Relaxed structures from a DFT study of interstitial O near the interface of amorphous Al2O3 on amorphous InGa3Zn2O8

They can include metastable forms and reference structures, such as a clean host or a free molecule. Learned potentials proposed many of the starting structures, and made any amorphous part.

A periodic cell (Al52Ga30In10O159Zn20, charge -2), relaxed in r2SCAN:
271
Lattice="11 0 0 0 11 0 0 0 25.3497" pbc="T T T"
In 2.506 3.867 0.236
Ga 8.305 3.838 0.277
O 7.808 9.306 0.27
O 0.257 9.873 0.292
Zn 7.259 0.215 0.596
Zn 3.623 0.736 0.684
Ga 5.539 5.143 0.956
O 5.804 7.098 0.953
Ga 3.219 7.229 1.037
Ga 9.541 9.086 0.965
O 3.667 5.419 1.079
O 5.808 3.119 1.207
In 10.834 6.131 1.223
O 1.391 7.68 1.222
O 8.808 5.419 1.272
O 0.358 0.963 1.739
O 2.939 2.343 1.67
O 8.998 2.784 1.651
Zn 10.956 2.859 1.659
O 3.276 10.172 1.773
Zn 1.437 9.743 1.877
O 6.234 0.324 2.246
O 8.957 10.495 2.187
O 0.603 4.497 2.414
O 9.824 7.767 2.369
Ga 6.051 2.083 2.649
O 3.853 7.792 2.711
O 5.957 5.392 2.827
Zn 8.276 6.41 2.871
Ga 10.271 0.376 3.115
Ga 5.583 7.229 3.068
Zn 8.691 3.709 3.258
O 7.221 7.951 3.304
Ga 2.785 2.047 3.442
Ga 3.828 9.936 3.484
In 7.274 9.98 3.497
O 0.37 9.832 3.59
O 4.631 2.525 3.881
O 7.275 2.466 3.978
Zn 4.726 4.559 3.955
O 0.987 6.749 3.979
Ga 10.727 8.074 3.962
Ga 1.208 4.842 4.108
O 2.832 0.403 4.174
O 10.015 1.793 4.304
O 8.733 5.215 4.374
Zn 2.86 7.136 4.359
O 5.389 9.832 4.436
O 1.7 2.95 4.586
O 3.066 5.167 4.716
O 5.003 7.216 5.045
O 2.921 8.962 5.024
O 8.592 10.668 4.99
Zn 1.554 10.373 5.114
Ga 8.316 1.52 5.218
Ga 5.476 2.45 5.572
O 10.047 8.014 5.649
O 5.89 4.254 5.675
Zn 10.744 2.87 5.827
O 0.505 4.691 5.873
Ga 4.599 8.854 5.94
O 6.658 1.184 6.166
In 7.815 4.955 6.255
Zn 4.819 5.907 6.381
O 8.79 2.848 6.516
In 2.447 3.875 6.523
Zn 10.735 6.335 6.589
O 4.031 2.426 6.749
In 9.119 9.568 6.712
O 0.54 10.304 6.701
O 4.527 10.441 7.003
O 7.084 9.169 7.235
O 0.975 2.446 7.448
Ga 6.3 10.814 7.376
O 9.187 5.758 7.521
O 1.348 7.044 7.466
O 6.313 6.051 7.633
Zn 1.534 0.581 7.747
O 3.673 5.1 7.743
Ga 0.859 8.737 7.748
O 4.211 8.045 7.778
O 8.862 0.245 8.112
Ga 4.444 1.918 8.46
In 8.037 2.206 8.476
O 10.128 8.821 8.469
O 6.119 1.151 8.721
Zn 2.884 6.705 8.702
Ga 3.858 9.777 8.675
In 6.18 7.835 8.781
O 3.15 0.734 8.902
Ga 5.422 4.842 8.892
O 2.021 9.538 8.883
O 7.112 4.003 9.003
Ga 0.372 2.741 9.201
Zn 8.774 5.122 9.27
O 9.652 3.227 9.541
O 0.248 0.891 9.734
O 4.503 3.303 9.662
O 5.469 9.69 9.657
O 1.611 3.966 9.821
Ga 9.591 10.954 9.817
Ga 9.515 7.91 9.924
O 4.863 6.302 9.957
O 7.784 7.351 9.991
Zn 1.901 0.044 10.357
O 10.044 6.23 10.409
Zn 6.301 0.233 10.567
O 8.206 1.02 10.582
O 2.077 6.934 10.603
Ga 3.083 3.357 10.82
O 9.821 9.486 10.989
In 0.739 5.397 11.205
O 2.992 9.806 11.303
O 2.462 1.752 11.495
In 9.184 2.606 11.682
Zn 7.886 6.331 11.74
Ga 4.476 6.368 11.76
Ga 2.197 8.291 11.877
O 5.317 1.035 12.042
O 3.544 4.687 12.035
O 0.023 3.54 12.078
O 8.207 4.465 12.108
O 6.112 6.92 12.405
Zn 3.678 0.174 12.504
O 10.308 1.046 12.79
Ga 1.081 1.552 12.772
O 3.52 7.488 12.939
Ga 9.881 9.144 12.851
O 8.534 7.867 12.956
O 0.647 8.355 12.995
O 0.636 5.683 13.297
Ga 6.2 1.879 13.379
O 1.987 0.058 13.486
Ga 6.777 8.264 13.536
O 8.043 2.113 13.596
O 6.003 3.695 13.635
Zn 4.109 4.139 13.765
Al 7.851 4.114 13.807
O 6.61 10.064 13.763
Al 0.193 4.081 13.875
O 1.426 2.794 14.019
Al 0.711 7.097 14.29
O 9.742 10.051 14.442
Ga 9.471 0.962 14.571
O 9.545 4.005 14.564
O 7.533 5.65 14.741
Al 3.772 7.523 14.772
O 4.231 5.733 14.987
O 5.551 1.385 15.089
O 5.775 7.643 15.064
O 3.419 9.307 15.085
Al 2.07 10.502 15.136
O 2.13 6.849 15.244
Al 6.515 10.869 15.306
O 10.362 7.325 15.371
O 3.341 3.471 15.508
Al 5.913 5.816 15.584
Al 8.78 6.542 15.741
O 10.595 1.925 15.832
Al 1.54 2.539 15.812
O 0.856 4.33 15.782
O 8.109 0.391 15.915
Al 2.558 5.178 15.86
O 2.378 0.989 16.024
O 8.281 8.274 16.042
Al 9.99 9.056 15.979
O 0.745 9.699 16.025
Al 4.854 2.731 16.136
Al 9.882 3.566 16.366
O 5.9 4.152 16.419
O 5.769 9.831 16.488
Al 6.618 8.244 16.715
Al 4.116 9.352 16.74
O 9.071 5.182 16.877
O 8.182 2.874 16.951
O 6.777 6.401 17.113
O 4.144 7.655 17.08
Al 7.4 4.426 17.339
Al 8.087 1.218 17.496
O 4.455 1.995 17.631
O 2.659 5.339 17.595
O 2.987 10.242 17.622
O 1.665 2.619 17.746
Al 1.249 9.695 17.766
Al 2.816 1.076 17.914
O 10.266 9.205 18.017
O 10.441 3.51 18.188
O 1.528 8.02 18.226
O 6.657 0.598 18.328
Al 2.987 6.972 18.253
Al 1.352 4.379 18.448
O 6.92 8.56 18.429
O 9.482 0.866 18.522
O 1.022 0.262 18.61
Al 0.076 1.868 18.636
O 0.255 5.8 18.599
Al 10.833 7.529 18.821
Al 9.577 5.115 18.875
Al 7.343 6.854 18.891
O 9.094 6.924 18.881
O 7.626 4.835 19.032
Al 5.285 1.584 19.186
Al 6.47 10.056 19.385
Al 9.559 10.277 19.368
O 3.6 0.937 19.59
O 4.83 9.337 19.709
O 3.573 6.721 19.872
O 6.154 2.92 20.064
O 1.994 4.254 20.09
O 6.133 6.495 20.112
O 8.052 10.003 20.229
O 0.7 1.978 20.303
O 0.041 7.85 20.539
Al 1.085 0.249 20.572
O 5.834 0.477 20.646
Al 6.272 4.725 20.552
O 9.85 4.887 20.611
O 2.239 9.842 20.636
Al 4.956 7.784 20.684
Al 3.951 10.55 20.688
O 10.5 10.463 20.804
Al 2.967 5.417 21.121
Al 10.911 6.21 21.301
O 4.636 4.622 21.369
Al 6.633 1.898 21.485
Al 1.498 3.156 21.466
Al 1.781 8.261 21.502
O 1.623 6.477 21.665
O 6.274 8.577 21.726
Al 7.676 9.524 21.906
O 8.338 2.273 22.006
O 7.39 4.833 22.022
O 3.631 8.095 21.954
O 2.9 2.071 22.073
Al 9.161 4.109 22.137
O 1.06 0.324 22.389
O 10.988 3.521 22.372
O 4.052 10.749 22.54
Al 4.026 3.406 22.645
O 2.494 4.351 22.586
Al 10.67 10.17 22.612
O 9.168 9.028 22.726
O 5.663 2.462 22.834
O 9.947 6.105 22.751
O 7.205 10.987 22.938
Al 2.604 0.664 23.058
O 0.853 8.81 23.054
Al 6.68 5.664 23.426
Al 8.493 1.271 23.475
Al 4.257 7.851 23.547
O 5.128 6.371 23.619
Al 9.302 7.457 23.569
Al 5.494 10.66 23.558
O 9.996 0.429 23.927
Al 0.041 3.942 24.045
O 9.264 3.912 24.063
O 7.664 7.028 24.057
O 5.416 9.042 24.281
O 4.107 3.271 24.467
O 2.184 0.501 24.738
Al 5.772 2.549 24.71
O 2.893 7.952 24.682
O 6.646 4.501 24.828
Al 1.058 8.356 24.789
O 7.588 1.89 24.873
O 5.281 0.747 24.953
O 0.889 5.146 25.022
O 10.271 7.694 25.034
O 0.574 2.58 25.076
Al 6.65 8.063 25.102
Al 0.446 0.731 25.198

A periodic cell (Al52Ga30In10O159Zn20), relaxed in r2SCAN:
271
Lattice="11 0 0 0 11 0 0 0 25.3497" pbc="T T T"
O 7.833 9.342 0.231
Ga 8.319 3.927 0.29
O 0.267 9.885 0.311
In 2.498 3.877 0.38
Zn 7.498 0.283 0.721
Zn 3.581 0.658 0.684
O 5.55 7.161 0.707
Ga 9.557 9.078 0.947
Ga 5.506 5.205 0.953
Ga 3.409 7.305 1.012
O 5.771 3.164 1.206
O 3.646 5.43 1.161
O 8.905 5.48 1.209
O 1.491 7.704 1.206
In 10.949 6.171 1.257
O 2.963 2.281 1.663
O 8.94 2.826 1.651
Zn 10.892 2.849 1.726
O 3.269 10.081 1.729
O 0.332 0.968 1.791
Zn 1.422 9.673 1.926
O 8.948 10.536 2.147
O 6.233 0.33 2.206
O 9.846 7.79 2.344
O 0.724 4.458 2.352
Ga 6.019 2.081 2.626
O 5.97 5.491 2.796
Zn 8.279 6.41 2.811
O 3.897 7.796 2.788
O 7.213 7.99 3.102
Ga 10.253 0.355 3.179
Zn 8.657 3.688 3.308
Ga 5.585 7.263 3.339
Ga 2.796 2.005 3.445
Ga 3.83 9.85 3.453
In 7.258 9.999 3.494
O 0.355 9.817 3.616
O 4.622 2.531 3.864
Zn 4.74 4.56 3.903
O 0.929 6.71 3.9
O 7.247 2.444 3.963
Ga 10.69 8.061 3.978
O 2.843 0.337 4.122
Ga 1.237 4.802 4.089
O 9.989 1.846 4.294
O 8.691 5.243 4.345
Zn 2.772 7.127 4.348
O 5.389 9.757 4.413
O 1.734 2.935 4.58
O 3.083 5.198 4.689
O 8.649 10.671 4.933
O 2.925 8.911 5.049
Zn 1.582 10.353 5.131
Ga 8.296 1.516 5.223
O 5.122 7.213 5.17
Ga 5.482 2.443 5.557
O 5.886 4.256 5.626
O 10.008 7.988 5.651
O 0.506 4.682 5.841
Zn 10.698 2.887 5.869
Ga 4.59 8.847 5.987
O 6.638 1.13 6.117
In 7.792 4.981 6.25
Zn 4.787 5.84 6.409
O 8.746 2.854 6.514
In 2.434 3.849 6.529
Zn 10.734 6.317 6.599
O 4.041 2.427 6.735
In 9.12 9.574 6.707
O 0.528 10.291 6.688
O 4.52 10.441 7.005
O 7.084 9.162 7.213
O 0.956 2.437 7.444
O 1.342 7.046 7.449
Ga 6.297 10.805 7.396
O 9.187 5.732 7.515
O 6.301 6.013 7.648
Zn 1.508 0.564 7.766
O 3.63 5.081 7.754
O 4.202 8.044 7.805
Ga 0.849 8.732 7.756
O 8.856 0.249 8.097
Ga 4.441 1.92 8.45
In 8.04 2.213 8.496
O 10.118 8.831 8.475
O 6.124 1.169 8.704
Zn 2.874 6.696 8.702
Ga 3.852 9.784 8.692
In 6.179 7.824 8.777
O 3.147 0.741 8.902
Ga 5.444 4.83 8.941
O 2.009 9.554 8.875
O 7.127 4 9.069
Ga 0.376 2.735 9.209
Zn 8.78 5.121 9.278
O 9.66 3.225 9.544
O 5.494 9.709 9.627
O 0.248 0.88 9.727
O 4.506 3.295 9.663
O 1.615 3.958 9.821
Ga 9.591 10.939 9.803
Ga 9.508 7.907 9.927
O 4.866 6.299 9.966
O 7.779 7.338 9.99
Zn 1.905 0.048 10.365
O 10.049 6.23 10.408
Zn 6.309 0.242 10.562
O 8.214 1.015 10.574
O 2.086 6.933 10.598
Ga 3.086 3.351 10.819
O 9.808 9.479 10.993
In 0.746 5.395 11.194
O 3.014 9.801 11.284
O 2.463 1.748 11.5
In 9.18 2.601 11.679
Zn 7.878 6.314 11.736
Ga 4.469 6.361 11.766
Ga 2.206 8.293 11.867
O 5.329 1.032 12.045
O 3.545 4.678 12.038
O 0.019 3.539 12.072
O 8.21 4.457 12.125
O 6.109 6.896 12.419
Zn 3.689 0.169 12.493
O 10.307 1.051 12.809
Ga 1.083 1.545 12.771
Ga 9.878 9.122 12.848
O 3.515 7.484 12.949
O 8.537 7.838 12.978
O 0.657 8.35 12.988
O 0.682 5.667 13.295
Ga 6.204 1.869 13.388
O 1.994 0.05 13.477
Ga 6.773 8.247 13.532
O 8.048 2.115 13.612
O 6.001 3.68 13.664
Al 0.192 4.076 13.848
Zn 4.114 4.131 13.762
Al 7.847 4.095 13.816
O 6.604 10.043 13.763
O 1.409 2.788 14.026
Al 0.744 7.089 14.274
O 9.741 10.034 14.441
Ga 9.473 0.951 14.575
O 9.559 4.023 14.576
O 7.531 5.615 14.778
Al 3.78 7.518 14.777
O 4.228 5.721 14.997
O 5.548 1.365 15.1
O 5.792 7.625 15.081
O 3.428 9.306 15.094
Al 2.072 10.491 15.12
O 2.137 6.846 15.271
O 10.383 7.307 15.342
Al 6.514 10.849 15.301
O 3.339 3.453 15.515
Al 5.906 5.805 15.601
Al 8.813 6.519 15.702
Al 1.553 2.531 15.803
O 0.866 4.32 15.823
O 8.104 0.389 15.903
O 10.601 1.917 15.878
Al 2.568 5.163 15.857
O 2.374 0.97 16.029
Al 10.003 9.024 15.951
O 0.747 9.682 16.023
Al 4.854 2.713 16.141
O 8.31 8.234 16.076
Al 9.891 3.583 16.355
O 5.881 4.142 16.449
O 5.797 9.811 16.505
Al 6.64 8.221 16.731
Al 4.135 9.356 16.741
O 8.188 2.892 16.946
O 9.084 5.21 16.911
O 4.153 7.653 17.069
O 6.764 6.381 17.155
Al 7.397 4.445 17.328
Al 8.064 1.226 17.47
O 4.449 1.974 17.646
O 2.66 5.317 17.61
O 3.005 10.231 17.646
Al 1.26 9.667 17.747
O 1.671 2.602 17.75
Al 2.818 1.065 17.902
O 10.288 9.157 18.067
O 10.453 3.511 18.169
Al 2.976 6.977 18.187
O 1.526 7.997 18.22
O 6.652 0.596 18.325
Al 1.311 4.353 18.39
O 9.472 0.845 18.472
Al 0.043 1.829 18.498
O 6.942 8.541 18.458
O 1.016 0.244 18.564
O 0.248 5.776 18.63
Al 9.567 5.091 18.88
Al 7.35 6.842 18.926
Al 10.863 7.503 18.875
O 7.632 4.815 19.042
O 9.113 6.909 19.052
Al 5.29 1.573 19.192
Al 9.553 10.277 19.336
Al 6.47 10.045 19.385
O 3.537 0.992 19.645
O 4.808 9.335 19.668
O 3.547 6.743 19.83
O 6.221 2.859 20.089
O 1.958 4.247 20.115
O 6.09 6.438 20.109
O 0.576 1.936 20.213
O 8.062 10.077 20.224
Al 1.078 0.208 20.468
Al 6.334 4.666 20.518
O 5.798 0.442 20.624
O 9.837 4.757 20.615
O 0.272 7.656 20.619
O 2.231 9.826 20.591
Al 4.993 7.809 20.664
Al 3.93 10.547 20.661
O 10.541 10.357 20.762
Al 3.135 5.381 20.862
Al 1.317 3.061 21.305
O 4.606 4.466 21.265
Al 10.861 6.045 21.348
Al 6.693 1.791 21.496
Al 1.815 8.306 21.529
O 6.324 8.599 21.619
O 1.609 6.328 21.851
O 3.623 8.141 21.906
Al 7.692 9.569 21.89
O 8.387 2.279 22.015
O 7.372 4.811 22.028
Al 9.097 4.095 22.162
O 1.076 0.446 22.269
O 2.73 2.479 22.282
O 0.139 3.713 22.412
O 3.989 10.944 22.484
Al 4.22 3.397 22.643
O 2.563 5.442 22.572
Al 10.703 10.221 22.596
O 9.826 6.109 22.726
O 9.184 9.074 22.718
O 5.707 2.429 22.838
O 7.173 0.075 22.861
O 0.905 8.883 23.047
Al 2.552 0.842 23.051
O 5.156 6.362 23.346
Al 6.722 5.714 23.42
Al 8.506 1.3 23.506
Al 4.27 7.824 23.493
Al 5.435 10.769 23.535
Al 9.299 7.503 23.578
O 10.024 0.454 23.911
O 9.26 3.842 24.041
Al 0.025 3.92 24.123
O 7.653 7.094 24.07
O 5.417 9.103 24.145
O 4.114 3.472 24.415
O 2.93 7.953 24.636
O 2.137 0.538 24.704
Al 5.754 2.571 24.765
O 6.669 4.568 24.842
Al 1.116 8.387 24.795
O 5.16 0.835 24.912
O 7.565 1.873 24.892
O 0.917 5.139 25.007
O 10.333 7.704 25.001
O 0.54 2.571 25.133
Al 6.617 8.164 25.068
Al 0.436 0.733 25.27

A periodic cell (Al52Ga30In10O159Zn20), relaxed in r2SCAN:
271
Lattice="11 0 0 0 11 0 0 0 25.3497" pbc="T T T"
O 7.841 9.327 0.219
Ga 8.403 3.863 0.251
O 0.285 9.876 0.267
In 2.477 3.823 0.487
O 5.498 7.072 0.513
Zn 7.454 0.264 0.67
Zn 3.621 0.664 0.671
Ga 9.575 9.066 0.922
Ga 5.505 5.14 0.974
Ga 3.434 7.251 0.971
O 5.782 3.134 1.237
O 3.649 5.383 1.231
O 8.989 5.426 1.183
O 1.521 7.698 1.173
In 0.001 6.16 1.269
O 2.974 2.217 1.726
O 8.972 2.792 1.653
Zn 10.908 2.821 1.719
O 3.297 10.083 1.723
O 0.349 0.944 1.754
Zn 1.448 9.68 1.883
O 8.973 10.509 2.133
O 6.257 0.307 2.214
O 0.803 4.404 2.328
O 9.86 7.775 2.324
Ga 6.041 2.051 2.652
O 3.946 7.773 2.745
O 5.995 5.496 2.786
Zn 8.298 6.388 2.752
O 7.208 7.974 2.975
Ga 10.281 0.334 3.152
Zn 8.665 3.68 3.29
Ga 5.61 7.256 3.381
Ga 3.861 9.823 3.438
Ga 2.83 1.958 3.502
In 7.295 9.967 3.47
O 0.388 9.795 3.592
O 0.933 6.673 3.827
O 4.651 2.511 3.891
Zn 4.766 4.542 3.894
O 7.283 2.429 3.964
Ga 10.707 8.042 3.956
Ga 1.272 4.767 4.08
O 2.891 0.291 4.168
O 10.022 1.804 4.292
O 8.693 5.244 4.315
Zn 2.777 7.098 4.272
O 5.424 9.691 4.392
O 1.76 2.907 4.613
O 3.105 5.188 4.671
O 8.654 10.639 4.934
O 2.951 8.853 5.022
Zn 1.604 10.293 5.13
Ga 8.321 1.488 5.217
O 5.182 7.185 5.192
Ga 5.501 2.433 5.583
O 5.906 4.245 5.619
O 10.033 7.97 5.631
O 0.516 4.675 5.821
Zn 10.716 2.869 5.862
Ga 4.604 8.816 5.984
O 6.659 1.115 6.121
In 7.809 4.971 6.231
Zn 4.795 5.812 6.419
O 8.765 2.838 6.503
In 2.437 3.838 6.546
Zn 10.749 6.304 6.6
In 9.133 9.55 6.707
O 0.553 10.264 6.69
O 4.057 2.424 6.75
O 4.532 10.419 6.989
O 7.097 9.145 7.221
Ga 6.307 10.787 7.399
O 0.96 2.433 7.452
O 9.197 5.711 7.502
O 1.354 7.024 7.458
O 6.309 5.99 7.658
Zn 1.5 0.555 7.77
O 3.631 5.068 7.758
O 4.21 8.028 7.8
Ga 0.864 8.711 7.772
O 8.868 0.235 8.098
Ga 4.445 1.909 8.464
In 8.048 2.202 8.488
O 10.125 8.797 8.461
O 6.128 1.156 8.703
Zn 2.888 6.683 8.714
Ga 3.858 9.773 8.681
In 6.182 7.808 8.78
O 3.15 0.722 8.894
O 2.021 9.528 8.896
Ga 5.46 4.816 8.959
O 7.137 3.982 9.086
Ga 0.379 2.731 9.219
Zn 8.784 5.121 9.276
O 9.661 3.215 9.543
O 5.496 9.701 9.622
O 0.255 0.87 9.723
O 4.51 3.285 9.675
O 1.619 3.957 9.823
Ga 9.588 10.945 9.813
Ga 9.514 7.896 9.928
O 4.862 6.287 9.968
O 7.79 7.306 9.978
Zn 1.915 0.045 10.372
O 10.078 6.223 10.385
Zn 6.294 0.241 10.574
O 8.204 1.014 10.573
O 2.12 6.928 10.624
Ga 3.087 3.35 10.829
O 9.805 9.475 10.983
In 0.76 5.396 11.202
O 3.013 9.808 11.312
O 2.45 1.753 11.504
In 9.158 2.611 11.677
Zn 7.845 6.322 11.742
Ga 4.434 6.375 11.768
Ga 2.202 8.302 11.89
O 3.527 4.681 12.046
O 5.308 1.039 12.053
O 0.008 3.539 12.069
O 8.203 4.472 12.128
O 6.081 6.926 12.401
Zn 3.667 0.178 12.527
O 10.283 1.063 12.801
Ga 1.057 1.567 12.769
Ga 9.861 9.126 12.843
O 3.498 7.489 12.976
O 8.509 7.856 12.961
O 0.638 8.351 12.988
O 0.669 5.666 13.302
Ga 6.182 1.885 13.395
O 1.952 0.068 13.483
Ga 6.746 8.266 13.526
O 8.028 2.126 13.615
O 5.989 3.698 13.653
Al 0.161 4.08 13.846
Zn 4.106 4.141 13.773
Al 7.83 4.11 13.819
O 6.587 10.064 13.762
O 1.381 2.802 14.038
Al 0.722 7.091 14.277
O 9.721 10.043 14.431
Ga 9.451 0.96 14.573
O 9.539 4.039 14.582
O 7.507 5.633 14.772
Al 3.761 7.537 14.815
O 4.214 5.731 15.004
O 5.529 1.388 15.113
O 5.78 7.644 15.075
O 3.392 9.341 15.079
Al 2.021 10.504 15.127
O 2.112 6.851 15.277
O 10.352 7.312 15.328
Al 6.498 10.872 15.301
O 3.322 3.457 15.518
Al 5.89 5.817 15.607
Al 8.787 6.524 15.714
Al 1.517 2.533 15.815
O 8.09 0.393 15.911
O 10.567 1.929 15.869
O 0.854 4.324 15.866
Al 2.557 5.167 15.85
Al 9.976 9.028 15.941
O 2.34 0.975 16.04
O 0.704 9.694 16.042
O 8.292 8.248 16.08
Al 4.824 2.719 16.174
Al 9.849 3.588 16.369
O 5.856 4.153 16.466
O 5.768 9.839 16.498
Al 6.616 8.25 16.723
Al 4.102 9.405 16.722
O 8.154 2.896 16.948
O 9.036 5.21 16.912
O 4.108 7.688 16.994
O 6.731 6.409 17.158
Al 7.373 4.448 17.352
Al 8.047 1.236 17.477
O 2.655 5.341 17.598
O 4.394 1.976 17.676
O 2.96 10.229 17.66
O 1.633 2.606 17.757
Al 1.204 9.667 17.778
Al 2.769 1.059 17.923
Al 2.939 7.02 18.127
O 10.274 9.165 18.119
O 10.406 3.508 18.178
O 1.477 7.994 18.221
O 6.618 0.643 18.325
Al 1.262 4.377 18.312
O 6.919 8.582 18.448
O 9.444 0.857 18.497
Al 0.011 1.849 18.536
O 0.984 0.266 18.578
O 0.196 5.775 18.555
Al 9.544 5.101 18.939
Al 7.334 6.88 18.908
Al 10.83 7.476 18.938
O 7.594 4.827 19.067
O 9.077 6.91 19.061
Al 5.227 1.591 19.234
Al 6.468 10.114 19.377
Al 9.542 10.286 19.36
O 3.487 0.964 19.688
O 4.822 9.406 19.66
O 3.553 6.861 19.758
O 1.933 4.294 20.039
O 6.091 2.948 20.102
O 6.066 6.5 20.083
O 0.568 1.956 20.249
O 8.046 10.064 20.23
Al 1.072 0.214 20.483
Al 6.22 4.741 20.498
O 2.148 9.776 20.549
O 5.839 0.518 20.645
Al 4.992 7.87 20.623
O 9.863 4.732 20.66
O 0.253 7.524 20.665
Al 3.832 10.479 20.692
Al 3.029 5.517 20.752
O 10.519 10.393 20.796
Al 1.415 3.085 21.248
O 4.454 4.597 21.242
Al 6.644 1.908 21.492
Al 0.129 5.848 21.526
Al 1.785 8.188 21.497
O 6.29 8.625 21.675
O 3.641 8.329 21.844
O 1.907 6.285 21.887
Al 7.694 9.578 21.899
O 8.343 2.359 21.988
O 7.256 4.871 22.035
Al 8.966 4.236 22.146
O 1.142 0.459 22.276
O 2.799 2.582 22.284
O 0.484 4.019 22.391
O 4.008 10.984 22.495
Al 10.727 10.207 22.6
O 9.178 9.049 22.724
Al 4.241 3.606 22.765
O 9.849 6.044 22.754
O 7.215 0.089 22.883
O 5.708 2.542 22.878
O 5.13 6.549 22.982
O 0.906 8.851 23.027
Al 2.603 0.945 23.057
Al 4.226 8.063 23.443
Al 8.536 1.355 23.465
Al 6.615 5.654 23.493
Al 5.487 10.809 23.499
Al 9.278 7.461 23.551
O 4.658 5.284 23.703
O 10.047 0.476 23.871
O 9.335 3.777 23.952
O 7.595 7.061 24.034
Al 0.099 3.971 24.077
O 5.434 9.154 24.163
O 4.037 3.228 24.544
O 2.935 7.935 24.599
O 2.174 0.569 24.7
Al 5.768 2.534 24.797
Al 1.105 8.362 24.765
O 5.263 0.784 24.946
O 7.61 1.899 24.886
O 6.753 4.536 24.907
O 0.985 5.157 25.015
O 10.316 7.687 24.983
O 0.551 2.59 25.098
Al 6.626 8.169 25.06
Al 0.46 0.738 25.231
